Relaxed structures from a DFT study of C on N's site in YAl3N4 (Cm)

They can include metastable forms and reference structures, such as a clean host or a free molecule. Learned potentials proposed many of the starting structures, and made any amorphous part.

A periodic cell (Al27CN35Y9, charge +5), relaxed in r2SCAN:
72
Lattice="0 -9.8123 0 9.1326 0 5.0285 -8.6343 -4.9061 5.0669" pbc="T T T"
Y 0.044 -3.34 0.035
Y 0.102 -0.06 0.178
N 0.103 -8.142 1.348
N 0.112 -4.984 1.35
N 0.042 -1.76 1.44
Al 1.771 -8.095 2.094
Al 1.783 -4.972 2.106
Al 1.737 -1.727 2.136
Al 4.213 -9.721 2.323
Al -1.38 -8.206 2.413
Al -1.329 -4.934 2.442
Al 4.342 -3.419 2.411
Al -1.422 -1.694 2.551
N 4.851 -8.199 3.107
N 4.804 -1.595 3.223
N 4.685 -4.879 3.445
N -1.217 -9.834 3.453
N -1.275 -6.637 3.497
N -1.34 -3.368 3.593
N -4.687 -6.555 3.888
N -4.549 -9.79 3.966
N 1.347 -8.187 3.96
N 1.234 -4.933 3.961
N 1.346 -1.677 4.014
N -4.493 -3.371 4.099
Al 6.419 -8.2 4.336
Al -5.533 -8.203 4.428
Al -5.611 -4.889 4.382
Al -5.437 -11.434 4.515
Al 0.445 -9.819 4.457
Al 0.401 -6.59 4.48
Al 6.329 -4.895 4.464
Al 0.379 -3.297 4.476
Al 6.542 -1.627 4.574
Y -2.829 -5.942 4.741
Y 3.351 -8.182 4.925
Y -2.634 -9.396 5.015
Y 3.354 -1.676 5.034
Y 3.149 -4.896 5.077
Y -2.581 -12.964 5.43
N -2.57 -11.115 6.3
N 3.383 -9.814 6.303
N 3.401 -6.592 6.303
N 6.03 -8.215 6.382
N -2.821 -7.52 6.448
N -6.018 -4.942 6.432
N 3.418 -3.257 6.436
N 0.02 -13.017 6.5
N -5.819 -11.44 6.525
N 0.115 -9.728 6.493
N -5.905 -8.218 6.505
N 0.207 -6.527 6.496
N 6.055 -4.932 6.503
N 6.021 -1.659 6.471
Al 5.097 -6.591 7.01
Al -0.858 -11.278 7.129
Al 5.082 -9.819 7.101
C -3.158 -6.41 7.099
Al -0.55 -8.095 7.244
Al 5.131 -3.316 7.19
Al -4.075 -11.336 7.425
Al -0.162 -4.898 7.41
Al 1.926 -12.96 7.479
Al 1.943 -9.809 7.455
Al 1.99 -6.609 7.45
N 1.826 -4.882 8.351
N 2.086 -11.407 8.487
N 1.981 -8.19 8.451
N -1.444 -11.412 8.945
N -1.394 -8.159 8.954
N -1.287 -4.938 8.953
Y 0.501 -11.469 10.031

A periodic cell (Al27CN35Y9, charge +4, atomic moments summing to 0.6 μB), relaxed in r2SCAN:
72
Lattice="0 -9.8123 0 9.1326 0 5.0285 -8.6343 -4.9061 5.0669" pbc="T T T"
Y 0.026 -9.817 0.106
N 0.125 -8.134 1.373
N 0.155 -4.91 1.428
N 0.116 -1.687 1.371
N 2.627 -9.843 1.601
Al 1.864 -4.904 2.142
Al 1.714 -7.916 2.216
Al 1.713 -1.883 2.211
Al -1.339 -8.164 2.524
Al -1.345 -4.907 2.513
Al -1.341 -1.653 2.527
N -1.164 -9.813 3.439
N 4.887 -8.152 3.437
N 4.744 -4.903 3.439
N 4.889 -1.655 3.441
Al -5.517 -4.903 3.545
N -1.308 -6.539 3.557
N -1.312 -3.28 3.561
N -4.604 -9.808 3.937
N -4.602 -6.516 3.921
N -4.606 -3.284 3.917
N 1.307 -8.137 4.022
N 1.27 -4.906 4.014
N 1.301 -1.674 4.019
Al -5.488 -11.442 4.435
Al -5.488 -8.175 4.438
Al 0.421 -9.813 4.499
Al 0.36 -6.529 4.517
Al 6.367 -4.905 4.464
Al 0.357 -3.283 4.517
Al 6.435 -8.038 4.555
Al 6.437 -1.774 4.558
Y -2.675 -9.811 5.017
Y 3.307 -8.142 5.016
Y 3.302 -1.68 5.014
Y -8.574 -11.399 5.071
Y -8.572 -8.232 5.071
Y 3.229 -4.91 5.058
Y -2.766 -6.39 5.222
Y -2.78 -3.419 5.226
N 3.385 -9.818 6.316
C -4.878 -4.891 6.258
N -2.567 -11.494 6.351
N -2.568 -8.126 6.351
N 0.105 -9.81 6.495
N 6.09 -8.188 6.482
N 0.106 -6.588 6.495
N 3.422 -6.518 6.458
N 6.072 -4.906 6.492
N 3.422 -3.305 6.459
N 0.11 -3.222 6.497
N 6.088 -1.626 6.486
N -5.8 -11.445 6.561
N -5.804 -8.177 6.561
Al -0.857 -11.414 7.123
Al 5.085 -9.814 7.106
Al -0.859 -8.209 7.125
Al 5.197 -6.584 7.102
Al 5.196 -3.227 7.102
Al -0.226 -4.905 7.318
Al 1.846 -12.937 7.416
Al 1.846 -6.685 7.415
Al -4.014 -11.42 7.506
Al 1.898 -9.811 7.45
Al -4.017 -8.199 7.505
Al -3.171 -4.904 8.001
N 1.727 -4.905 8.268
N 2.027 -11.414 8.466
N 2.029 -8.207 8.464
N -1.423 -4.905 8.902
N -1.35 -11.402 8.997
N -1.348 -8.22 8.999

A periodic cell (Al27CN35Y9, charge -1), relaxed in r2SCAN:
72
Lattice="0 -9.8123 0 9.1326 0 5.0285 -8.6343 -4.9061 5.0669" pbc="T T T"
Y -0.004 -9.812 0.036
N 0.162 -8.149 1.346
N 0.174 -4.906 1.318
N 0.161 -1.664 1.347
Al 1.856 -8.172 2.099
Al 1.869 -4.904 2.071
Al 1.856 -1.636 2.098
Al -1.313 -4.91 2.427
Al -1.355 -8.169 2.455
Al -1.357 -1.651 2.456
N 4.704 -8.191 3.422
N -1.183 -6.511 3.408
N 4.719 -4.907 3.414
N -1.182 -3.31 3.409
N 4.707 -1.623 3.423
C -1.338 -9.816 3.472
N 1.303 -4.903 3.937
N -4.692 -9.808 3.97
N 1.319 -8.168 3.968
N -4.622 -6.532 3.961
N -4.622 -3.272 3.96
N 1.317 -1.635 3.966
Al 6.317 -8.168 4.447
Al 0.417 -6.541 4.449
Al 6.328 -4.902 4.446
Al 0.418 -3.264 4.448
Al 6.32 -1.636 4.448
Al -5.525 -11.457 4.48
Al 0.35 -9.808 4.48
Al -5.525 -8.16 4.48
Al -5.518 -4.902 4.489
Y -2.67 -6.558 5.021
Y 3.22 -4.907 5.022
Y -2.67 -3.252 5.021
Y 3.24 -11.436 5.064
Y -2.812 -9.812 5.13
Y 3.24 -8.186 5.064
N -2.55 -11.486 6.428
N 3.401 -9.812 6.419
N -2.55 -8.133 6.428
N 6.002 -8.141 6.446
N 3.346 -6.523 6.39
N -2.57 -4.904 6.369
N 3.348 -3.288 6.389
N 6.004 -1.668 6.447
N -5.802 -11.449 6.526
N -5.802 -8.172 6.524
N 0.109 -6.531 6.505
N -5.82 -4.903 6.522
N 6.029 -4.906 6.483
N 0.108 -3.275 6.505
N 0.143 -9.807 6.562
Al -0.843 -11.439 7.135
Al -0.843 -8.178 7.136
Al 5.06 -6.534 7.109
Al -0.869 -4.903 7.13
Al 5.062 -3.277 7.108
Al 5.139 -9.811 7.163
Al -4.04 -11.465 7.513
Al 1.908 -9.814 7.515
Al -4.04 -8.16 7.514
Al 1.866 -6.528 7.497
Al -4.046 -4.907 7.489
Al 1.866 -3.286 7.494
N 2.007 -11.468 8.477
N 2.006 -8.16 8.477
N 1.988 -4.907 8.503
N -1.426 -11.443 9.004
N -1.424 -8.173 9.005
N -1.425 -4.9 9.001
Y 0.507 -11.447 10.075
Y 0.509 -8.175 10.079

A periodic cell (Al27CN35Y9, charge +1), relaxed in r2SCAN:
72
Lattice="0 -9.8123 0 9.1326 0 5.0285 -8.6343 -4.9061 5.0669" pbc="T T T"
Y -0.041 -9.685 0.089
Y 0.072 -2.985 0.17
N 0.203 -7.953 1.241
N 0.1 -4.737 1.321
N -0.08 -1.241 1.846
Al 1.877 -8.088 2.065
Al 1.813 -4.867 2.08
Al 1.909 -1.566 2.249
Al -1.309 -8.129 2.302
Al -1.36 -4.979 2.456
Al -1.702 -1.932 2.464
C -0.856 -10.09 2.978
N 4.739 -8.125 3.348
N -1.212 -6.625 3.43
N 4.726 -4.858 3.434
N 4.708 -1.641 3.385
N -1.281 -3.412 3.502
N 1.345 -8.184 3.94
N 1.241 -4.944 3.934
N -4.518 -9.816 3.986
N -4.656 -6.563 3.973
N -4.664 -3.32 3.991
N 1.431 -1.729 4.078
Al 6.331 -8.155 4.403
Al 6.321 -1.659 4.398
Al -5.485 -11.442 4.474
Al 0.582 -9.879 4.493
Al -5.505 -8.207 4.492
Al 0.4 -6.592 4.473
Al -5.561 -4.944 4.509
Al 6.336 -4.885 4.463
Al 0.395 -3.31 4.505
Y -2.43 -9.782 4.865
Y 3.282 -8.21 5.011
Y -2.715 -6.54 5.048
Y 3.174 -4.991 4.998
Y -2.76 -13.102 5.125
Y 3.363 -1.722 5.152
N -2.558 -11.331 6.307
N 3.356 -9.808 6.399
N -2.55 -8.223 6.353
N 6.012 -8.187 6.447
N 3.319 -6.599 6.399
N -2.558 -4.937 6.424
N 3.286 -3.433 6.414
N 5.858 -1.759 6.433
N -5.804 -11.372 6.509
N 0.117 -9.818 6.478
N -5.903 -8.113 6.522
N 0.1 -6.568 6.513
N 6.012 -4.964 6.505
N -5.854 -4.884 6.548
N 0.071 -3.29 6.53
Al -0.873 -11.441 7.106
Al 5.057 -9.812 7.123
Al 5.029 -6.577 7.125
Al -0.846 -8.192 7.152
Al -0.853 -4.934 7.154
Al 4.961 -3.424 7.157
Al -4.02 -11.357 7.456
Al 1.87 -9.815 7.486
Al -4.046 -8.182 7.462
Al 1.849 -6.589 7.516
Al -4.049 -4.896 7.506
Al 1.83 -3.326 7.521
N 2.052 -11.467 8.437
N 1.951 -8.231 8.563
N 1.927 -4.978 8.557
N -1.427 -11.431 8.969
N -1.421 -4.92 9.031
N -1.327 -8.171 9.056
Y 0.529 -11.245 9.981

A periodic cell (Al27CN35Y9, charge +3), relaxed in r2SCAN:
72
Lattice="0 -9.8123 0 9.1326 0 5.0285 -8.6343 -4.9061 5.0669" pbc="T T T"
N 0.113 -4.943 1.313
N 0.303 -1.736 1.294
N 0.079 -8.207 1.398
Al 1.985 -1.691 2.013
Al 1.821 -8.199 2.099
Al 1.824 -4.95 2.063
Al -1.46 -7.914 2.359
N -2.29 -10.626 2.48
Al -1.325 -4.907 2.463
Al -0.65 -1.852 2.798
C -1.429 -9.781 3.077
N 4.576 -1.661 3.302
N 4.656 -8.156 3.41
N 4.728 -4.93 3.374
N -1.232 -6.483 3.482
N -1.113 -3.416 3.573
Al 6.353 -1.645 3.714
N 1.33 -4.986 3.947
N 1.162 -1.713 3.889
N -4.61 -9.78 4.044
N 1.278 -8.23 3.974
N -4.688 -6.525 3.978
N -4.702 -3.327 4.024
Al 6.279 -8.141 4.397
Al 6.328 -4.908 4.386
Al -5.52 -11.44 4.5
Al 0.493 -9.832 4.517
Al -5.547 -8.177 4.494
Al 0.395 -6.573 4.48
Al -5.621 -4.941 4.562
Al 0.445 -3.442 4.6
Y 3.246 -4.932 4.974
Y -2.728 -3.291 5.033
Y 3.167 -1.653 5
Y 8.991 -9.876 5.107
Y -2.652 -9.81 5.072
Y 3.233 -8.167 5.086
Y -2.754 -6.524 5.061
N -2.565 -11.458 6.371
N 0.128 -9.851 6.44
N 3.514 -9.88 6.385
N -2.542 -8.175 6.401
N 5.966 -8.032 6.438
N 3.319 -6.491 6.395
N -2.572 -4.906 6.429
N 3.329 -3.279 6.366
N -5.859 -11.48 6.503
N -5.809 -8.242 6.492
N 0.098 -6.543 6.5
N -5.842 -4.906 6.534
N 6.012 -4.887 6.519
N 0.138 -3.282 6.533
Al -0.855 -11.47 7.125
Al -0.789 -8.217 7.056
Al 5 -6.519 7.138
Al -0.823 -4.869 7.095
Al 5.123 -9.597 7.255
Al 4.81 -3.67 7.292
Al -4.101 -8.261 7.425
Al -4.12 -14.656 7.459
Al -4.082 -11.458 7.462
Al 1.973 -9.843 7.49
Al 1.846 -6.521 7.507
Al 1.858 -3.283 7.535
N 2.006 -8.204 8.427
N 2.034 -11.444 8.463
N 1.905 -4.903 8.552
N -1.417 -8.177 8.916
N -1.482 -4.897 8.944
N -1.399 -11.442 8.986
Y 0.493 -8.227 10.035
Y 0.541 -11.504 10.067

A periodic cell (Al27CN35Y9, atomic moments summing to 0.7 μB), relaxed in r2SCAN:
72
Lattice="0 -9.8123 0 9.1326 0 5.0285 -8.6343 -4.9061 5.0669" pbc="T T T"
Y -0.008 -9.809 0.054
N 0.146 -4.904 1.323
N 0.148 -8.144 1.374
N 0.148 -1.663 1.372
Al 1.863 -8.164 2.111
Al 1.85 -4.902 2.075
Al 1.862 -1.639 2.109
Al -1.394 -8.084 2.413
Al -1.333 -4.907 2.441
Al -1.393 -1.73 2.413
C -1.16 -9.814 3.343
N 4.718 -8.172 3.401
N -1.209 -6.506 3.439
N 4.721 -4.906 3.425
N -1.209 -3.307 3.439
N 4.719 -1.641 3.402
N 1.281 -4.901 3.941
N -4.59 -9.806 3.976
N 1.334 -8.159 3.983
N -4.63 -6.526 3.97
N -4.63 -3.275 3.97
N 1.333 -1.642 3.982
Al 6.324 -8.163 4.435
Al 6.325 -1.64 4.436
Al -5.496 -11.44 4.484
Al 0.461 -9.807 4.535
Al -5.496 -8.174 4.483
Al 0.408 -6.539 4.468
Al -5.53 -4.901 4.494
Al 6.329 -4.901 4.456
Al 0.408 -3.264 4.467
Y -2.627 -9.811 5.023
Y 3.207 -4.904 5.018
Y 3.267 -8.167 5.058
Y -2.696 -6.542 5.052
Y -2.696 -3.267 5.052
Y 3.267 -1.642 5.058
N -2.558 -11.43 6.394
N 3.384 -9.811 6.399
N -2.558 -8.192 6.394
N 3.339 -6.514 6.395
N -2.562 -4.904 6.4
N 3.34 -3.295 6.395
N -5.815 -11.439 6.52
N 0.129 -9.808 6.539
N -5.816 -8.176 6.52
N 5.991 -8.133 6.455
N 0.101 -6.538 6.515
N -5.833 -4.901 6.531
N 6.026 -4.902 6.492
N 0.101 -3.267 6.516
N 5.992 -1.67 6.455
Al -0.852 -11.442 7.141
Al 5.1 -9.808 7.129
Al -0.852 -8.175 7.14
Al 5.044 -6.514 7.123
Al -0.857 -4.902 7.147
Al 5.044 -3.291 7.123
Al -4.046 -11.436 7.495
Al 1.903 -9.813 7.503
Al -4.046 -8.188 7.495
Al 1.867 -6.534 7.505
Al -4.051 -4.907 7.499
Al 1.867 -3.279 7.505
N 2.03 -11.448 8.478
N 2.029 -8.178 8.478
N 1.972 -4.907 8.514
N -1.412 -11.439 9.005
N -1.411 -8.175 9.006
N -1.418 -4.901 9.018
Y 0.527 -11.448 10.074
Y 0.528 -8.172 10.075

A periodic cell (Al27CN35Y9, charge +2, atomic moments summing to 0.6 μB), relaxed in r2SCAN:
72
Lattice="0 -9.8123 0 9.1326 0 5.0285 -8.6343 -4.9061 5.0669" pbc="T T T"
Y -0.027 -9.748 0.078
Y 0.082 -3.004 0.196
N 0.172 -8.019 1.255
N 0.099 -4.763 1.315
N -0.146 -1.195 1.936
Al 1.876 -8.099 2.068
Al 1.813 -4.883 2.081
Al -1.356 -8.052 2.269
Al 2.038 -1.577 2.274
Al -1.801 -1.947 2.409
Al -1.367 -4.968 2.452
C -0.772 -10.171 2.937
N 4.746 -8.128 3.348
N -1.22 -6.614 3.438
N 4.731 -4.871 3.436
N 4.687 -1.645 3.361
N -1.275 -3.369 3.468
N 1.348 -8.171 3.94
N 1.226 -4.935 3.928
N -4.512 -9.812 3.994
N -4.662 -6.56 3.982
N -4.657 -3.318 3.989
N 1.452 -1.717 4.069
Al 6.339 -8.155 4.389
Al 6.317 -1.658 4.37
Al -5.48 -11.442 4.473
Al 0.646 -9.856 4.526
Al -5.508 -8.207 4.495
Al 0.399 -6.583 4.482
Al -5.56 -4.938 4.502
Al 6.341 -4.888 4.466
Al 0.405 -3.294 4.499
Y -2.416 -9.789 4.878
Y 3.29 -8.188 5.011
Y 3.162 -4.988 4.991
Y -2.749 -13.109 5.117
Y -2.726 -6.548 5.066
Y 3.386 -1.713 5.173
N -2.558 -11.339 6.301
N 3.336 -9.784 6.402
N -2.545 -8.241 6.358
N 3.319 -6.589 6.404
N -2.549 -4.936 6.422
N 3.272 -3.434 6.405
N 5.801 -1.744 6.401
N -5.819 -11.387 6.505
N 0.117 -9.816 6.47
N 6.012 -8.188 6.464
N -5.899 -8.128 6.522
N 0.103 -6.567 6.511
N 6.011 -4.959 6.512
N -5.851 -4.881 6.542
N 0.067 -3.283 6.518
Al -0.871 -11.441 7.105
Al 5.026 -9.795 7.134
Al 5.016 -6.562 7.141
Al -0.843 -4.933 7.147
Al -0.838 -8.189 7.156
Al 4.932 -3.439 7.158
Al -4.02 -11.365 7.454
Al 1.861 -9.807 7.495
Al -4.039 -8.207 7.464
Al 1.847 -6.584 7.519
Al -4.035 -4.887 7.502
Al 1.822 -3.32 7.511
N 2.053 -11.464 8.436
N 1.941 -8.223 8.577
N 1.927 -4.963 8.552
N -1.412 -11.432 8.972
N -1.414 -4.918 9.031
N -1.325 -8.165 9.064
Y 0.543 -11.271 9.989

A periodic cell (Al27CN35Y9, charge +5), relaxed in r2SCAN:
72
Lattice="0 -9.8123 0 9.1326 0 5.0285 -8.6343 -4.9061 5.0669" pbc="T T T"
Y -0.082 -9.813 0.111
N 0.149 -8.148 1.371
N 0.16 -4.911 1.425
N 0.142 -1.669 1.364
N 2.736 -9.853 1.633
Al 1.868 -4.904 2.133
Al 1.734 -7.919 2.214
Al 1.737 -1.875 2.204
Al -1.321 -8.167 2.52
Al -1.34 -4.905 2.495
Al -1.321 -1.647 2.518
Al 5.278 -9.807 3.101
N -1.16 -9.812 3.434
Al -5.525 -4.908 3.442
N 4.744 -4.906 3.431
N 4.827 -8.11 3.478
N -1.303 -6.539 3.541
N -1.305 -3.275 3.539
N 4.836 -1.697 3.468
N -4.594 -9.809 3.93
N -4.577 -6.502 3.948
N -4.584 -3.3 3.939
N 1.311 -8.133 4.02
N 1.286 -4.904 4.01
N 1.306 -1.674 4.014
Al -5.482 -11.446 4.438
Al -5.479 -8.173 4.44
Al 0.43 -9.812 4.492
Al 6.411 -7.991 4.536
Al 0.368 -6.523 4.497
Al 6.372 -4.905 4.45
Al 0.366 -3.285 4.494
Al 6.415 -1.819 4.532
Y -2.67 -9.816 5.01
Y -8.563 -11.398 5.074
Y -8.559 -8.234 5.075
Y 3.269 -8.105 5.08
Y 3.245 -4.91 5.062
Y 3.268 -1.706 5.066
Y -2.736 -6.413 5.199
Y -2.751 -3.403 5.189
N -2.579 -11.511 6.348
N 3.395 -9.817 6.313
N -2.578 -8.124 6.347
C -4.754 -4.897 6.349
N -5.8 -11.442 6.548
N 0.109 -9.812 6.487
N -5.804 -8.182 6.547
N 6.106 -8.187 6.463
N 0.08 -6.579 6.475
N 3.424 -6.464 6.536
N 6.082 -4.905 6.482
N 3.422 -3.346 6.524
N 0.086 -3.231 6.474
N 6.105 -1.625 6.462
Al -0.86 -11.408 7.112
Al 5.099 -9.813 7.101
Al -0.859 -8.22 7.114
Al 5.23 -6.581 7.116
Al 5.224 -3.228 7.109
Al -0.156 -4.904 7.33
Al 1.824 -12.933 7.434
Al 1.822 -6.687 7.437
Al -4.041 -11.409 7.491
Al 1.901 -9.812 7.456
Al -4.044 -8.217 7.488
N 1.668 -4.904 8.287
N 2.03 -11.412 8.462
N 2.032 -8.209 8.46
N -1.518 -4.904 8.765
N -1.34 -11.396 8.981
N -1.336 -8.228 8.983

A periodic cell (Al27CN35Y9, charge +4, atomic moments summing to 0.6 μB), relaxed in r2SCAN:
72
Lattice="0 -9.8123 0 9.1326 0 5.0285 -8.6343 -4.9061 5.0669" pbc="T T T"
Y 0.001 -9.815 0.114
N 0.123 -8.13 1.372
N 0.15 -4.91 1.428
N 0.114 -1.689 1.369
N 2.638 -9.838 1.607
Al 1.86 -4.904 2.14
Al 1.708 -7.908 2.217
Al 1.706 -1.892 2.211
Al -1.344 -8.159 2.524
Al -1.352 -4.907 2.511
Al -1.346 -1.658 2.526
N -1.169 -9.813 3.433
N 4.891 -8.151 3.431
N 4.747 -4.904 3.432
N 4.892 -1.658 3.434
N -1.308 -6.536 3.562
N -1.311 -3.283 3.564
Al -5.518 -4.904 3.7
N -4.599 -9.808 3.94
N -4.608 -6.526 3.922
N -4.611 -3.278 3.918
N 1.296 -8.138 4.018
N 1.271 -4.906 4.008
N 1.29 -1.673 4.015
Al -5.488 -11.433 4.441
Al -5.489 -8.186 4.442
Al 0.415 -9.813 4.494
Al 0.362 -6.526 4.52
Al 6.366 -4.905 4.463
Al 0.36 -3.287 4.519
Al 6.432 -8.03 4.555
Al 6.433 -1.782 4.557
Y -2.668 -9.814 5.019
Y 3.298 -8.157 4.997
Y 3.293 -1.662 4.994
Y -8.573 -11.394 5.067
Y -8.571 -8.237 5.067
Y 3.23 -4.909 5.053
Y -2.761 -6.388 5.225
Y -2.773 -3.416 5.226
C -4.877 -4.901 6.233
N -2.56 -11.498 6.35
N 3.386 -9.817 6.318
N -2.563 -8.124 6.348
N 3.417 -6.543 6.422
N 3.416 -3.277 6.42
N 0.108 -9.81 6.493
N 6.089 -8.183 6.482
N 0.117 -6.584 6.502
N 6.06 -4.906 6.49
N 0.121 -3.226 6.503
N 6.088 -1.63 6.485
N -5.799 -11.444 6.559
N -5.803 -8.178 6.559
Al -0.85 -11.415 7.124
Al 5.085 -9.813 7.104
Al -0.852 -8.207 7.125
Al 5.172 -6.578 7.092
Al 5.17 -3.232 7.092
Al -0.224 -4.905 7.315
Al 1.872 -12.943 7.418
Al 1.902 -9.811 7.45
Al 1.871 -6.679 7.417
Al -4.01 -11.42 7.504
Al -4.013 -8.2 7.503
Al -3.17 -4.905 8.006
N 1.756 -4.905 8.3
N 2.033 -11.415 8.467
N 2.033 -8.207 8.465
N -1.426 -4.905 8.891
N -1.348 -11.4 8.996
N -1.347 -8.223 8.997

A periodic cell (Al54CN71Y18, charge -1), relaxed in r2SCAN:
144
Lattice="-6.4205 -3.2708 -10.0826 -5.9223 -11.4476 0.0128 -11.8446 6.5415 0.0256" pbc="T T T"
Y -12.334 -11.442 -10.063
Y -12.331 -8.177 -10.056
Y -12.333 -4.907 -10.062
Y -18.252 -3.272 -10.055
Y -12.331 -1.637 -10.065
Y -24.153 -8.174 -10.031
C -18.146 -8.178 -8.83
N -12.203 -13.072 -8.715
N -12.173 -9.812 -8.713
N -12.172 -6.541 -8.715
N -18.106 -4.883 -8.692
N -12.186 -3.275 -8.717
N -18.111 -1.634 -8.707
N -12.187 -0.025 -8.702
N -18.128 1.626 -8.705
N -15.396 -9.832 -8.601
N -21.432 -8.178 -8.583
N -9.513 -8.177 -8.608
N -15.395 -6.523 -8.602
N -21.366 -4.909 -8.586
N -9.519 -4.905 -8.605
N -15.436 -3.268 -8.6
N -9.517 -1.638 -8.607
N -15.45 0.001 -8.601
Al -10.472 -9.816 -7.978
Al -16.425 -8.177 -8.029
Al -22.341 -6.541 -7.952
Al -10.474 -6.541 -7.976
Al -16.404 -4.918 -7.975
Al -10.483 -3.267 -7.979
Al -16.404 -1.636 -7.973
Al -10.485 0.011 -7.985
Al -16.421 1.634 -7.967
Al -13.664 -9.814 -7.613
Al -19.621 -8.178 -7.649
Al -13.663 -6.539 -7.614
Al -19.587 -4.917 -7.598
Al -7.758 -4.908 -7.622
Al -13.671 -3.271 -7.612
Al -19.591 -1.639 -7.597
Al -7.758 -1.632 -7.622
Al -13.67 0.008 -7.611
N -13.544 -11.446 -6.618
N -13.531 -8.177 -6.628
N -19.498 -6.538 -6.597
N -7.633 -6.545 -6.638
N -13.539 -4.905 -6.625
N -19.472 -3.27 -6.613
N -7.633 -3.27 -6.637
N -13.554 -1.639 -6.626
N -13.579 1.629 -6.611
N -11.041 -9.815 -6.108
N -16.974 -8.179 -6.108
N -11.042 -6.539 -6.108
N -16.973 -4.913 -6.101
N -11.049 -3.266 -6.111
N -16.975 -1.636 -6.103
N -5.135 -1.635 -6.121
N -11.053 0.005 -6.111
N -16.986 1.633 -6.098
Al -11.936 -11.446 -5.592
Al -11.929 -8.177 -5.596
Al -17.869 -6.553 -5.605
Al -6.02 -6.544 -5.612
Al -11.934 -4.904 -5.594
Al -17.857 -3.277 -5.59
Al -6.02 -3.27 -5.611
Al -11.94 -1.629 -5.603
Al -11.95 1.645 -5.62
Y -9.113 -9.828 -5.024
Y -15.051 -8.179 -5.039
Y -9.119 -6.548 -5.017
Y -15.047 -4.907 -5.025
Y -9.125 -3.264 -5.021
Y -15.048 -1.628 -5.018
Y -3.208 -1.641 -5.029
Y -9.128 0.012 -5.031
Y -15.059 1.639 -5.007
N -8.971 -11.454 -3.665
N -8.966 -8.192 -3.684
N -14.904 -6.547 -3.686
N -8.965 -4.904 -3.688
N -14.907 -3.269 -3.683
N -8.968 -1.621 -3.687
N -14.903 0.001 -3.661
N -8.975 1.645 -3.682
N -14.898 3.268 -3.653
N -12.224 -8.178 -3.558
N -6.308 -6.543 -3.571
N -12.232 -4.905 -3.558
N -6.303 -3.267 -3.567
N -12.232 -1.633 -3.56
N -6.302 0.005 -3.564
N -12.232 1.635 -3.555
N -18.152 -6.547 -3.541
N -18.149 -3.276 -3.546
Al -7.266 -8.186 -2.94
Al -13.205 -6.544 -2.936
Al -19.106 -4.913 -2.91
Al -7.268 -4.905 -2.939
Al -13.206 -3.269 -2.935
Al -7.268 -1.628 -2.94
Al -13.195 0.003 -2.929
Al -7.272 1.642 -2.94
Al -13.189 3.27 -2.927
Al -10.45 -8.18 -2.573
Al -16.377 -6.543 -2.562
Al -10.448 -4.906 -2.566
Al -16.376 -3.276 -2.557
Al -4.536 -3.269 -2.575
Al -10.454 -1.632 -2.576
Al -16.387 0 -2.557
Al -4.534 0.001 -2.576
Al -10.464 1.636 -2.578
N -10.329 -9.814 -1.581
N -10.301 -6.546 -1.617
N -16.258 -4.909 -1.578
N -4.42 -4.907 -1.593
N -10.303 -3.265 -1.618
N -16.272 -1.633 -1.576
N -4.413 -1.634 -1.589
N -10.334 0.002 -1.59
N -10.347 3.266 -1.591
N -7.831 -8.182 -1.076
N -13.795 -6.551 -1.085
N -7.825 -4.906 -1.074
N -13.797 -3.261 -1.085
N -7.83 -1.629 -1.077
N -13.765 0.002 -1.059
N -1.901 -0.003 -1.075
N -7.839 1.637 -1.073
N -13.763 3.27 -1.055
Al -8.717 -9.814 -0.553
Al -8.721 -6.54 -0.557
Al -8.722 -3.272 -0.558
Al -14.656 -1.635 -0.551
Al -2.797 -1.633 -0.564
Al -8.722 0.001 -0.561
Al -8.734 3.271 -0.566
Al -14.628 -4.907 -0.532
Al -14.648 1.635 -0.543
Y -11.842 -6.597 -0.033
Y -11.844 -3.218 -0.033
Y -11.834 3.267 0.026
